Relaxed structures: F-43m ZnS(110) on Fd-3m Bi2Sn2O7(110)

4 cells of ZnS(110) on 1 of Bi2Sn2O7(110), with [1-10] along [1-10]; the film is strained by −1.2% and −1.2% in the plane and +1.0% along its normal. The learned potential PET-MAD placed the film on the substrate, for up to three pairs of terminations. DFT then relaxed up to 6 Å on each side of the interface, with the rest of the substrate held and the rest of the film rigid, and the same atoms of each slab alone.

The interface (20 Bi, 70 O, 40 S, 20 Sn and 40 Zn atoms), relaxed in r2SCAN+rVV10:
190
Lattice="7.5026 0 0 0 10.6103 0 0 0 51.84" pbc="T T F"
O 1.162 7.92 6.51
O 5.667 8.4 6.58
Bi 3.982 9.717 6.897
Sn 7.355 9.354 7.063
O 1.327 0.117 7.261
O 5.915 0.245 7.324
Bi 1.624 6.994 8.335
O 3.705 0.93 8.455
O 3.426 8.52 8.569
O 4.085 4.672 8.787
Sn 1.729 1.243 8.864
O 7.471 2.264 8.884
O 7.377 5.555 8.931
O 0.13 8.498 8.896
Sn 5.66 1.369 8.976
Bi 5.396 6.329 9.01
O 2.171 2.694 10.261
O 1.603 10.588 10.434
O 5.955 10.568 10.37
O 5.252 2.572 10.509
Bi 0.252 4.082 10.6
Sn 3.759 3.959 10.669
Bi 3.635 9.12 10.801
Sn 7.491 9.263 10.781
O 5.225 5.378 11.049
O 2.199 5.226 11.115
O 1.601 8.015 11.123
O 5.96 7.955 11.09
O 3.751 0 12.609
Bi 1.876 1.326 12.609
Bi 5.627 1.326 12.609
O 0 2.653 12.609
O 3.751 3.116 12.609
O 0 5.769 12.609
Sn 1.876 6.631 12.609
Sn 5.627 6.631 12.609
O 3.751 7.494 12.609
O 0 10.147 12.609
O 2.203 5.305 14.157
O 5.299 5.305 14.157
O 1.548 7.958 14.157
O 5.955 7.958 14.157
Bi 0 3.979 14.484
Sn 3.751 3.979 14.484
Sn 0 9.284 14.484
Bi 3.751 9.284 14.484
O 1.548 0 14.812
O 5.955 0 14.812
O 2.203 2.653 14.812
O 5.299 2.653 14.812
O 3.751 0.463 16.36
Sn 1.876 1.326 16.36
Sn 5.627 1.326 16.36
O 0 2.189 16.36
O 3.751 4.842 16.36
O 0 5.305 16.36
Bi 1.876 6.631 16.36
Bi 5.627 6.631 16.36
O 3.751 7.958 16.36
O 0 8.421 16.36
O 1.548 0 17.908
O 5.955 0 17.908
O 2.203 2.653 17.908
O 5.299 2.653 17.908
Bi 0 3.979 18.236
Sn 3.751 3.979 18.236
Sn 0 9.284 18.236
Bi 3.751 9.284 18.236
O 2.203 5.305 18.563
O 5.299 5.305 18.563
O 1.548 7.958 18.563
O 5.955 7.958 18.563
Bi 1.713 1.126 20.05
Bi 5.467 1.575 20.091
O 7.441 2.629 20.086
O 7.496 5.766 20.101
Sn 1.855 6.618 20.12
Sn 5.653 6.607 20.105
O 3.749 7.459 20.147
O 0.161 10.097 20.103
O 3.682 10.58 20.079
O 3.891 3.243 20.158
O 5.974 8.073 21.502
O 2.202 5.227 21.593
O 1.504 7.876 21.735
O 5.212 5.522 21.828
Bi 3.997 9.076 21.869
Sn 0.037 9.28 21.984
Bi 0.284 4.047 22.148
Sn 3.783 4.035 22.092
O 1.507 0.072 22.254
O 5.272 2.634 22.25
O 5.929 10.539 22.29
O 2.196 2.797 22.538
Sn 5.7 1.33 23.696
Sn 1.8 1.284 23.807
O 0.038 5.501 23.768
O 7.484 2.239 23.861
O 3.963 8.086 23.902
O 0.091 8.553 23.915
O 3.955 4.657 24.007
Bi 5.375 6.191 24.042
O 3.771 0.863 24.133
Bi 1.613 6.975 24.064
O 5.968 0.082 25.244
O 1.525 0.119 25.363
Bi 4.071 9.563 25.643
Sn 0.032 9.444 25.81
O 1.479 8.046 26.141
O 5.884 8.407 26.421
S 3.774 5.835 27.634
S 7.466 5.612 27.723
Zn 1.788 6.98 27.785
Zn 5.715 7.068 27.858
S 0.021 0.41 27.994
S 3.788 0.557 27.987
Zn 1.867 1.616 28.403
Zn 5.69 1.619 28.457
Zn 3.764 4.71 29.617
Zn 0.004 4.654 29.753
S 1.885 8.397 29.751
S 5.635 8.416 29.828
S 1.898 3.28 29.877
S 5.623 3.282 29.915
Zn 3.756 9.724 29.871
Zn 0.015 9.699 29.954
S 3.751 0.518 31.739
S 3.756 5.815 31.716
Zn 1.9 7.185 31.739
S 0.013 0.549 31.754
Zn 1.899 1.909 31.766
Zn 5.617 1.888 31.782
S 0.016 5.846 31.757
Zn 5.623 7.164 31.768
S 1.885 3.196 33.671
S 5.636 3.196 33.671
Zn 0.01 4.543 33.671
Zn 3.761 4.543 33.671
S 1.885 8.501 33.671
S 5.636 8.501 33.671
Zn 0.01 9.848 33.671
Zn 3.761 9.848 33.671
S 0.009 0.543 35.589
S 3.76 0.543 35.589
Zn 1.885 1.89 35.589
Zn 5.637 1.89 35.589
S 0.009 5.848 35.589
S 3.76 5.848 35.589
Zn 1.885 7.196 35.589
Zn 5.637 7.196 35.589
S 1.885 3.196 37.507
S 5.636 3.196 37.507
Zn 0.01 4.543 37.507
Zn 3.761 4.543 37.507
S 1.885 8.501 37.507
S 5.636 8.501 37.507
Zn 0.01 9.848 37.507
Zn 3.761 9.848 37.507
S 0.009 0.543 39.425
S 3.76 0.543 39.425
Zn 1.885 1.89 39.425
Zn 5.637 1.89 39.425
S 0.009 5.848 39.425
S 3.76 5.848 39.425
Zn 1.885 7.196 39.425
Zn 5.637 7.196 39.425
Zn 0.009 4.532 41.313
Zn 3.76 4.532 41.313
Zn 0.009 9.837 41.313
Zn 3.76 9.837 41.313
S 1.884 3.176 41.365
S 5.636 3.176 41.365
S 1.884 8.481 41.365
S 5.636 8.481 41.365
S 0.007 0.546 43.231
S 3.759 0.546 43.231
S 0.007 5.851 43.231
S 3.759 5.851 43.231
Zn 1.884 1.901 43.344
Zn 5.636 1.901 43.344
Zn 1.884 7.206 43.344
Zn 5.636 7.206 43.344
Zn 0.004 4.165 44.739
Zn 3.755 4.165 44.739
Zn 0.004 9.47 44.739
Zn 3.755 9.47 44.739
S 1.88 3.095 45.315
S 5.632 3.095 45.315
S 1.88 8.4 45.315
S 5.632 8.4 45.315

The strained slab of F-43m ZnS(110) alone (40 S and 40 Zn atoms), relaxed in r2SCAN+rVV10:
80
Lattice="7.5026 0 0 0 10.6103 0 0 0 30.72" pbc="T T F"
S 0.007 0.451 6.593
S 3.759 0.45 6.593
S 0.007 5.756 6.593
S 3.759 5.755 6.592
Zn 1.882 1.519 7.168
Zn 5.633 1.52 7.168
Zn 1.882 6.824 7.168
Zn 5.633 6.824 7.168
Zn 0.012 4.562 8.564
Zn 3.763 4.562 8.564
Zn 0.012 9.867 8.564
Zn 3.763 9.866 8.564
S 1.887 3.206 8.678
S 5.637 3.206 8.678
S 1.886 8.511 8.678
S 5.638 8.511 8.678
S 0.011 0.531 10.546
S 3.762 0.531 10.546
S 0.011 5.837 10.547
S 3.763 5.836 10.547
Zn 1.888 1.886 10.594
Zn 5.639 1.886 10.594
Zn 1.888 7.191 10.594
Zn 5.639 7.191 10.594
S 1.888 3.205 12.484
S 5.639 3.205 12.484
Zn 0.013 4.553 12.484
Zn 3.764 4.553 12.484
S 1.888 8.511 12.484
S 5.639 8.511 12.484
Zn 0.013 9.858 12.484
Zn 3.764 9.858 12.484
S 0.012 0.553 14.402
S 3.764 0.553 14.402
Zn 1.889 1.9 14.402
Zn 5.64 1.9 14.402
S 0.012 5.858 14.402
S 3.764 5.858 14.402
Zn 1.889 7.205 14.402
Zn 5.64 7.205 14.402
S 1.888 3.205 16.32
S 5.639 3.205 16.32
Zn 0.013 4.553 16.32
Zn 3.764 4.553 16.32
S 1.888 8.511 16.32
S 5.639 8.511 16.32
Zn 0.013 9.858 16.32
Zn 3.764 9.858 16.32
S 0.012 0.553 18.238
S 3.764 0.553 18.238
Zn 1.889 1.9 18.239
Zn 5.64 1.9 18.239
S 0.012 5.858 18.238
S 3.764 5.858 18.238
Zn 1.889 7.205 18.239
Zn 5.64 7.205 18.239
Zn 0.012 4.542 20.126
Zn 3.764 4.542 20.126
Zn 0.012 9.847 20.126
Zn 3.764 9.847 20.126
S 1.887 3.185 20.178
S 5.639 3.185 20.178
S 1.887 8.491 20.178
S 5.639 8.491 20.178
S 0.011 0.555 22.045
S 3.762 0.555 22.045
S 0.011 5.861 22.045
S 3.762 5.861 22.045
Zn 1.888 1.91 22.157
Zn 5.639 1.91 22.157
Zn 1.888 7.215 22.157
Zn 5.639 7.215 22.157
Zn 0.007 4.175 23.552
Zn 3.758 4.175 23.552
Zn 0.007 9.48 23.552
Zn 3.758 9.48 23.552
S 1.884 3.104 24.128
S 5.635 3.104 24.128
S 1.884 8.409 24.128
S 5.635 8.409 24.128
